Relaxed structures from a DFT study of cyclo[CH2CH2CH2CHCH] adsorbed on Al-terminated γ-TiAl(110)

They can include metastable forms and reference structures, such as a clean host or a free molecule. Learned potentials proposed many of the starting structures, and made any amorphous part.

A slab (Al48C5H8Ti36), relaxed in rev-vdW-DF2 with the first 48 atoms held:
97
Lattice="12.1905 0 0 -4.0635 11.2331 0 0 0 25" pbc="T T F"
Al 0 1.404 6
Al 4.064 1.404 6
Al 8.127 1.404 6
Al 0 4.212 6
Al 4.064 4.212 6
Al 8.127 4.212 6
Al 0 7.021 6
Al 4.064 7.021 6
Al 8.127 7.021 6
Al 0 9.829 6
Al 4.064 9.829 6
Al 8.127 9.829 6
Ti 2.032 0 7.404
Ti 6.095 0 7.404
Ti 10.159 0 7.404
Ti 2.032 2.808 7.404
Ti 6.095 2.808 7.404
Ti 10.159 2.808 7.404
Ti -2.032 5.617 7.404
Ti 2.032 5.617 7.404
Ti 6.095 5.617 7.404
Ti -2.032 8.425 7.404
Ti 2.032 8.425 7.404
Ti 6.095 8.425 7.404
Al 0 1.404 8.808
Al 4.064 1.404 8.808
Al 8.127 1.404 8.808
Al 0 4.212 8.808
Al 4.064 4.212 8.808
Al 8.127 4.212 8.808
Al 0 7.021 8.808
Al 4.064 7.021 8.808
Al 8.127 7.021 8.808
Al 0 9.829 8.808
Al 4.064 9.829 8.808
Al 8.127 9.829 8.808
Ti 2.032 0 10.212
Ti 6.095 0 10.212
Ti 10.159 0 10.212
Ti 2.032 2.808 10.212
Ti 6.095 2.808 10.212
Ti 10.159 2.808 10.212
Ti -2.032 5.617 10.212
Ti 2.032 5.617 10.212
Ti 6.095 5.617 10.212
Ti -2.032 8.425 10.212
Ti 2.032 8.425 10.212
Ti 6.095 8.425 10.212
Al 0.004 1.404 11.639
Al 4.064 1.405 11.636
Al 8.123 1.404 11.64
Al 0.001 4.21 11.637
Al 4.064 4.214 11.629
Al 8.126 4.209 11.637
Al -0.001 7.019 11.635
Al 4.065 7.022 11.636
Al 8.127 7.021 11.635
Al 0 9.827 11.632
Al 4.062 9.832 11.638
Al 8.129 9.832 11.638
Ti 2.027 5.617 13.043
Ti 6.101 5.617 13.046
Ti 10.157 5.613 13.047
Ti -2.036 8.424 13.046
Ti 2.035 8.424 13.044
Ti 6.096 8.429 13.049
Ti 2.05 0.004 13.056
Ti 6.077 0.005 13.057
Ti 10.158 0.004 13.053
Ti 2.046 2.805 13.056
Ti 6.08 2.805 13.058
Ti 10.16 2.804 13.053
Al 4.063 4.224 14.342
Al 0 9.814 14.349
Al 0.009 1.404 14.371
Al 8.118 1.405 14.372
Al 0.003 4.21 14.367
Al 8.124 4.209 14.367
Al -0.001 7.017 14.364
Al 4.065 7.022 14.363
Al 8.127 7.021 14.367
Al 4.058 9.833 14.368
Al 8.132 9.835 14.368
Al 4.062 1.412 14.464
H 2.78 0.375 16.902
H 5.381 0.483 16.915
H 1.974 2.919 16.95
H 5.974 3.087 16.975
H 3.918 4.258 16.974
C 3.368 1.262 17.147
C 4.719 1.318 17.153
C 2.746 2.538 17.641
C 5.227 2.642 17.655
C 3.947 3.508 17.785
H 2.239 2.353 18.605
H 5.735 2.498 18.625
H 3.918 4.074 18.725

A slab (Al48C5H8Ti36), relaxed in rev-vdW-DF2 with the first 48 atoms held:
97
Lattice="12.1905 0 0 -4.0635 11.2331 0 0 0 25" pbc="T T F"
Al 0 1.404 6
Al 4.064 1.404 6
Al 8.127 1.404 6
Al 0 4.212 6
Al 4.064 4.212 6
Al 8.127 4.212 6
Al 0 7.021 6
Al 4.064 7.021 6
Al 8.127 7.021 6
Al 0 9.829 6
Al 4.064 9.829 6
Al 8.127 9.829 6
Ti 2.032 0 7.404
Ti 6.095 0 7.404
Ti 10.159 0 7.404
Ti 2.032 2.808 7.404
Ti 6.095 2.808 7.404
Ti 10.159 2.808 7.404
Ti -2.032 5.617 7.404
Ti 2.032 5.617 7.404
Ti 6.095 5.617 7.404
Ti -2.032 8.425 7.404
Ti 2.032 8.425 7.404
Ti 6.095 8.425 7.404
Al 0 1.404 8.808
Al 4.064 1.404 8.808
Al 8.127 1.404 8.808
Al 0 4.212 8.808
Al 4.064 4.212 8.808
Al 8.127 4.212 8.808
Al 0 7.021 8.808
Al 4.064 7.021 8.808
Al 8.127 7.021 8.808
Al 0 9.829 8.808
Al 4.064 9.829 8.808
Al 8.127 9.829 8.808
Ti 2.032 0 10.212
Ti 6.095 0 10.212
Ti 10.159 0 10.212
Ti 2.032 2.808 10.212
Ti 6.095 2.808 10.212
Ti 10.159 2.808 10.212
Ti -2.032 5.617 10.212
Ti 2.032 5.617 10.212
Ti 6.095 5.617 10.212
Ti -2.032 8.425 10.212
Ti 2.032 8.425 10.212
Ti 6.095 8.425 10.212
Al -0.004 1.404 11.639
Al 4.067 1.404 11.639
Al 8.127 1.406 11.635
Al -0.001 4.21 11.637
Al 4.064 4.21 11.636
Al 8.127 4.214 11.628
Al 0 7.022 11.635
Al 4.062 7.019 11.634
Al 8.128 7.022 11.635
Al 0.002 9.833 11.638
Al 4.063 9.827 11.631
Al 8.125 9.832 11.637
Ti -2.026 5.618 13.044
Ti 2.03 5.614 13.047
Ti 6.091 5.617 13.043
Ti -2.03 8.43 13.049
Ti 2.028 8.425 13.045
Ti 6.098 8.424 13.044
Ti 2.03 0.004 13.053
Ti 6.114 0.005 13.056
Ti 10.141 0.005 13.055
Ti 2.032 2.804 13.052
Ti 6.11 2.805 13.055
Ti 10.144 2.806 13.056
Al 8.127 4.225 14.339
Al 4.064 9.815 14.348
Al -0.009 1.405 14.371
Al 4.072 1.404 14.37
Al -0.003 4.209 14.366
Al 4.066 4.21 14.366
Al 0 7.022 14.367
Al 4.062 7.017 14.363
Al 8.128 7.022 14.362
Al 0.005 9.835 14.367
Al 8.122 9.834 14.368
Al 8.128 1.413 14.462
H 6.878 0.382 16.904
H 9.48 0.486 16.903
H 6.079 2.931 16.941
H 10.073 3.091 16.944
H 8.025 4.272 16.968
C 7.469 1.27 17.14
C 8.82 1.324 17.141
C 6.851 2.55 17.632
C 9.333 2.649 17.634
C 8.055 3.516 17.774
H 6.344 2.368 18.597
H 9.852 2.509 18.599
H 8.033 4.077 18.718

A slab (Al48C5H8Ti36), relaxed in rev-vdW-DF2 with the first 48 atoms held:
97
Lattice="12.1905 0 0 -4.0635 11.2331 0 0 0 25" pbc="T T F"
Al 0 1.404 6
Al 4.064 1.404 6
Al 8.127 1.404 6
Al 0 4.212 6
Al 4.064 4.212 6
Al 8.127 4.212 6
Al 0 7.021 6
Al 4.064 7.021 6
Al 8.127 7.021 6
Al 0 9.829 6
Al 4.064 9.829 6
Al 8.127 9.829 6
Ti 2.032 0 7.404
Ti 6.095 0 7.404
Ti 10.159 0 7.404
Ti 2.032 2.808 7.404
Ti 6.095 2.808 7.404
Ti 10.159 2.808 7.404
Ti -2.032 5.617 7.404
Ti 2.032 5.617 7.404
Ti 6.095 5.617 7.404
Ti -2.032 8.425 7.404
Ti 2.032 8.425 7.404
Ti 6.095 8.425 7.404
Al 0 1.404 8.808
Al 4.064 1.404 8.808
Al 8.127 1.404 8.808
Al 0 4.212 8.808
Al 4.064 4.212 8.808
Al 8.127 4.212 8.808
Al 0 7.021 8.808
Al 4.064 7.021 8.808
Al 8.127 7.021 8.808
Al 0 9.829 8.808
Al 4.064 9.829 8.808
Al 8.127 9.829 8.808
Ti 2.032 0 10.212
Ti 6.095 0 10.212
Ti 10.159 0 10.212
Ti 2.032 2.808 10.212
Ti 6.095 2.808 10.212
Ti 10.159 2.808 10.212
Ti -2.032 5.617 10.212
Ti 2.032 5.617 10.212
Ti 6.095 5.617 10.212
Ti -2.032 8.425 10.212
Ti 2.032 8.425 10.212
Ti 6.095 8.425 10.212
Al -0.003 1.404 11.636
Al 4.067 1.404 11.642
Al 8.127 1.405 11.637
Al -0.001 4.211 11.636
Al 4.065 4.208 11.639
Al 8.128 4.214 11.631
Al 0.001 7.022 11.635
Al 4.062 7.018 11.636
Al 8.128 7.021 11.636
Al 0.002 9.834 11.639
Al 4.063 9.827 11.631
Al 8.126 9.829 11.636
Ti 10.149 0.001 13.046
Ti 10.15 2.806 13.049
Ti -2.025 5.619 13.044
Ti 2.03 5.613 13.048
Ti 6.091 5.613 13.048
Ti -2.03 8.428 13.049
Ti 2.029 8.427 13.047
Ti 6.097 8.42 13.044
Ti 2.023 0.002 13.054
Ti 6.117 0.007 13.064
Ti 2.026 2.803 13.053
Ti 6.115 2.802 13.065
Al 8.134 4.225 14.347
Al 4.067 9.818 14.347
Al -0.015 1.402 14.373
Al 4.064 1.402 14.368
Al -0.005 4.209 14.369
Al 4.061 4.208 14.367
Al 0.001 7.023 14.368
Al 4.062 7.016 14.366
Al 8.129 7.021 14.364
Al 0.002 9.835 14.368
Al 8.12 9.829 14.369
Al 8.142 1.406 14.455
H 5.924 2.828 16.737
H 9.752 2.081 17.039
H 5.858 0.484 17.1
H 7.935 4.04 17.081
H 4.386 11.074 17.122
C 8.004 0.823 17.293
C 8.687 1.986 17.262
C 6.58 1.018 17.741
C 6.402 2.554 17.693
C 7.832 3.139 17.715
H 5.769 2.94 18.503
H 8.147 3.449 18.729
H 6.455 0.613 18.762

A slab (Al48C5H8Ti36), relaxed in rev-vdW-DF2 with the first 48 atoms held:
97
Lattice="12.1905 0 0 -4.0635 11.2331 0 0 0 25" pbc="T T F"
Al 0 1.404 6
Al 4.064 1.404 6
Al 8.127 1.404 6
Al 0 4.212 6
Al 4.064 4.212 6
Al 8.127 4.212 6
Al 0 7.021 6
Al 4.064 7.021 6
Al 8.127 7.021 6
Al 0 9.829 6
Al 4.064 9.829 6
Al 8.127 9.829 6
Ti 2.032 0 7.404
Ti 6.095 0 7.404
Ti 10.159 0 7.404
Ti 2.032 2.808 7.404
Ti 6.095 2.808 7.404
Ti 10.159 2.808 7.404
Ti -2.032 5.617 7.404
Ti 2.032 5.617 7.404
Ti 6.095 5.617 7.404
Ti -2.032 8.425 7.404
Ti 2.032 8.425 7.404
Ti 6.095 8.425 7.404
Al 0 1.404 8.808
Al 4.064 1.404 8.808
Al 8.127 1.404 8.808
Al 0 4.212 8.808
Al 4.064 4.212 8.808
Al 8.127 4.212 8.808
Al 0 7.021 8.808
Al 4.064 7.021 8.808
Al 8.127 7.021 8.808
Al 0 9.829 8.808
Al 4.064 9.829 8.808
Al 8.127 9.829 8.808
Ti 2.032 0 10.212
Ti 6.095 0 10.212
Ti 10.159 0 10.212
Ti 2.032 2.808 10.212
Ti 6.095 2.808 10.212
Ti 10.159 2.808 10.212
Ti -2.032 5.617 10.212
Ti 2.032 5.617 10.212
Ti 6.095 5.617 10.212
Ti -2.032 8.425 10.212
Ti 2.032 8.425 10.212
Ti 6.095 8.425 10.212
Al 0 1.404 11.635
Al 4.062 1.403 11.636
Al 8.128 1.406 11.634
Al 0.002 4.216 11.638
Al 4.063 4.211 11.629
Al 8.126 4.215 11.636
Al 0.004 7.021 11.64
Al 4.064 7.019 11.636
Al 8.123 7.021 11.639
Al 0.002 9.825 11.638
Al 4.064 9.831 11.632
Al 8.125 9.826 11.638
Ti 6.092 0.001 13.044
Ti 10.163 0.001 13.046
Ti 2.027 2.808 13.046
Ti 6.099 2.807 13.043
Ti 10.16 2.811 13.048
Ti -2.032 11.229 13.049
Ti -2.033 5.621 13.053
Ti 2.048 5.62 13.059
Ti 6.082 5.62 13.055
Ti -2.031 8.421 13.053
Ti 2.051 8.419 13.057
Ti 6.077 8.421 13.056
Al 4.065 4.201 14.342
Al 4.063 9.844 14.348
Al 0 1.404 14.367
Al 4.063 1.403 14.363
Al 8.128 1.408 14.363
Al 0.003 4.216 14.368
Al 8.124 4.215 14.367
Al 0.009 7.02 14.372
Al 8.118 7.021 14.371
Al 0.005 9.824 14.368
Al 8.122 9.824 14.368
Al 4.066 7.013 14.464
H 2.733 7.916 16.914
H 5.331 8.088 16.899
H 4.289 4.181 16.974
H 2.202 5.299 16.982
H 6.199 5.565 16.952
C 4.764 7.187 17.146
C 3.415 7.098 17.153
C 5.418 5.927 17.642
C 2.94 5.763 17.658
C 4.241 4.929 17.786
H 2.432 5.896 18.63
H 5.92 6.127 18.606
H 4.285 4.362 18.726

A slab (Al48C5H8Ti36), relaxed in rev-vdW-DF2 with the first 48 atoms held:
97
Lattice="12.1905 0 0 -4.0635 11.2331 0 0 0 25" pbc="T T F"
Al 0 1.404 6
Al 4.064 1.404 6
Al 8.127 1.404 6
Al 0 4.212 6
Al 4.064 4.212 6
Al 8.127 4.212 6
Al 0 7.021 6
Al 4.064 7.021 6
Al 8.127 7.021 6
Al 0 9.829 6
Al 4.064 9.829 6
Al 8.127 9.829 6
Ti 2.032 0 7.404
Ti 6.095 0 7.404
Ti 10.159 0 7.404
Ti 2.032 2.808 7.404
Ti 6.095 2.808 7.404
Ti 10.159 2.808 7.404
Ti -2.032 5.617 7.404
Ti 2.032 5.617 7.404
Ti 6.095 5.617 7.404
Ti -2.032 8.425 7.404
Ti 2.032 8.425 7.404
Ti 6.095 8.425 7.404
Al 0 1.404 8.808
Al 4.064 1.404 8.808
Al 8.127 1.404 8.808
Al 0 4.212 8.808
Al 4.064 4.212 8.808
Al 8.127 4.212 8.808
Al 0 7.021 8.808
Al 4.064 7.021 8.808
Al 8.127 7.021 8.808
Al 0 9.829 8.808
Al 4.064 9.829 8.808
Al 8.127 9.829 8.808
Ti 2.032 0 10.212
Ti 6.095 0 10.212
Ti 10.159 0 10.212
Ti 2.032 2.808 10.212
Ti 6.095 2.808 10.212
Ti 10.159 2.808 10.212
Ti -2.032 5.617 10.212
Ti 2.032 5.617 10.212
Ti 6.095 5.617 10.212
Ti -2.032 8.425 10.212
Ti 2.032 8.425 10.212
Ti 6.095 8.425 10.212
Al -0.001 1.407 11.637
Al 4.065 1.407 11.637
Al 8.127 1.402 11.63
Al -0.004 4.212 11.64
Al 4.067 4.213 11.64
Al 8.127 4.211 11.636
Al -0.002 7.017 11.638
Al 4.065 7.017 11.638
Al 8.127 7.023 11.632
Al 0 9.828 11.635
Al 4.062 9.827 11.636
Al 8.128 9.831 11.635
Ti 2.034 0.003 13.048
Ti 10.162 -0.001 13.045
Ti -2.027 8.425 13.046
Ti 2.03 8.42 13.049
Ti 6.092 8.425 13.045
Ti 2.026 11.232 13.045
Ti 2.031 2.812 13.053
Ti 6.11 2.811 13.057
Ti 10.144 2.811 13.057
Ti 2.032 5.612 13.053
Ti 6.114 5.612 13.056
Ti 10.139 5.611 13.057
Al 8.126 1.392 14.343
Al 8.128 7.035 14.349
Al -0.003 1.406 14.368
Al 4.067 1.408 14.368
Al -0.009 4.212 14.372
Al 4.072 4.212 14.372
Al -0.005 7.014 14.368
Al 4.068 7.016 14.368
Al 0 9.828 14.368
Al 4.062 9.827 14.364
Al 8.128 9.832 14.364
Al 8.125 4.204 14.464
H 6.83 5.215 16.908
H 9.432 5.17 16.913
H 8.065 1.364 16.989
H 10.091 2.584 16.988
H 6.085 2.651 16.972
C 7.44 4.343 17.155
C 8.791 4.32 17.158
C 9.333 3.012 17.666
C 6.851 3.054 17.658
C 8.076 2.115 17.799
H 6.344 3.231 18.623
H 9.837 3.173 18.635
H 8.063 1.549 18.74
